Relaxed structures: F-43m ScPtSb(110) on Fd-3m Si(110)

3 cells of ScPtSb(110) on 4 of Si(110), with [1-1-2] along [1-10]; the film is strained by −1.1% and −1.1% in the plane and +0.9% along its normal. The learned potential PET-MAD placed the film on the substrate, for up to three pairs of terminations. DFT then relaxed up to 6 Å on each side of the interface, with the rest of the substrate held and the rest of the film rigid, and the same atoms of each slab alone.

The strained slab of F-43m ScPtSb(110) alone (30 Pt, 30 Sb and 30 Sc atoms), relaxed in r2SCAN+rVV10:
90
Lattice="7.6806 0 0 0 10.862 0 0 0 34.56" pbc="T T F"
Sb 0.991 1.738 6.92
Sb 3.552 5.359 6.92
Sb 6.112 8.98 6.92
Sc 6.175 3.507 7.198
Sc 1.054 7.127 7.198
Sc 3.614 10.748 7.198
Pt 3.624 2.593 7.308
Pt 6.184 6.213 7.308
Pt 1.064 9.834 7.308
Sb 4.967 1.647 9.379
Pt 7.489 2.581 9.393
Sc 2.397 3.463 9.35
Sb 7.527 5.268 9.379
Pt 2.368 6.202 9.393
Sc 4.958 7.084 9.35
Sb 2.407 8.888 9.379
Pt 4.929 9.822 9.393
Sc 7.518 10.704 9.35
Sb 1.11 1.657 11.62
Pt 3.686 2.551 11.63
Sc 6.244 3.458 11.63
Sb 3.67 5.278 11.62
Pt 6.247 6.172 11.63
Sc 1.124 7.079 11.63
Sb 6.23 8.899 11.62
Pt 1.126 9.793 11.63
Sc 3.684 10.7 11.63
Sb 4.955 1.655 13.881
Pt 7.525 2.553 13.882
Sc 2.409 3.455 13.881
Sb 7.515 5.276 13.881
Pt 2.405 6.174 13.882
Sc 4.97 7.075 13.881
Sb 2.394 8.896 13.881
Pt 4.965 9.794 13.882
Sc 7.53 10.696 13.881
Sb 1.114 1.655 16.143
Pt 3.685 2.553 16.144
Sc 6.25 3.455 16.143
Sb 3.674 5.276 16.143
Pt 6.245 6.174 16.144
Sc 1.129 7.075 16.143
Sb 6.235 8.896 16.143
Pt 1.124 9.794 16.144
Sc 3.689 10.696 16.143
Sb 4.955 1.655 18.405
Pt 7.525 2.553 18.406
Sc 2.409 3.455 18.405
Sb 7.515 5.276 18.405
Pt 2.405 6.174 18.406
Sc 4.97 7.075 18.405
Sb 2.394 8.896 18.405
Pt 4.965 9.794 18.406
Sc 7.53 10.696 18.405
Sb 1.114 1.655 20.667
Pt 3.685 2.553 20.668
Sc 6.25 3.455 20.667
Sb 3.674 5.276 20.667
Pt 6.245 6.174 20.668
Sc 1.129 7.075 20.667
Sb 6.235 8.896 20.667
Pt 1.124 9.794 20.668
Sc 3.689 10.696 20.667
Sb 4.955 1.655 22.928
Pt 7.525 2.553 22.93
Sc 2.409 3.455 22.929
Sb 7.515 5.276 22.928
Pt 2.405 6.174 22.93
Sc 4.97 7.075 22.929
Sb 2.394 8.896 22.928
Pt 4.965 9.794 22.93
Sc 7.53 10.696 22.929
Sb 1.129 1.647 25.176
Pt 3.675 2.56 25.182
Sc 6.239 3.464 25.2
Sb 3.689 5.267 25.176
Pt 6.235 6.18 25.182
Sc 1.119 7.085 25.2
Sb 6.249 8.888 25.176
Pt 1.115 9.801 25.182
Sc 3.679 10.706 25.2
Pt 7.455 2.605 27.269
Pt 2.334 6.226 27.269
Pt 4.894 9.847 27.269
Sc 2.354 3.499 27.362
Sc 4.915 7.119 27.362
Sc 7.475 10.74 27.362
Sb 4.866 1.719 27.639
Sb 7.426 5.34 27.639
Sb 2.306 8.96 27.639
